Relaxed surfaces of RuTaO4 (Cmmm)

Miller indices refer to the conventional cell with roughly a = 6.6 Å, b = 6.5 Å, c = 3.1 Å. A slab's termination, or an adsorbate's site, needn't be the most stable one. Unless it was free, the lattice is the bulk crystal's, which may come from another functional.

A (100) slab (16 O, 4 Ru and 4 Ta atoms, net moment 8 μB), relaxed in r2SCAN:
24
Lattice="3.0582 0 0 0 6.6338 0 0 0 27.4922" pbc="T T F"
O 0 0 7.427
Ta 1.529 0 8.58
O 1.529 2.006 8.566
Ru 0 3.317 8.622
O 1.529 4.628 8.566
O 0 0 9.973
O 0 3.317 10.892
Ru 0 0 12
O 1.529 1.334 12.039
O 1.529 5.3 12.039
Ta 1.529 3.317 12.117
O 0 3.317 13.445
O 0 0 14.047
Ta 1.529 0 15.376
O 1.529 1.983 15.454
Ru 0 3.317 15.492
O 1.529 4.651 15.454
O 0 0 16.6
O 0 3.317 17.52
Ru 0 0 18.87
O 1.529 1.311 18.927
Ta 1.529 3.317 18.912
O 1.529 5.323 18.927
O 0 3.317 20.065
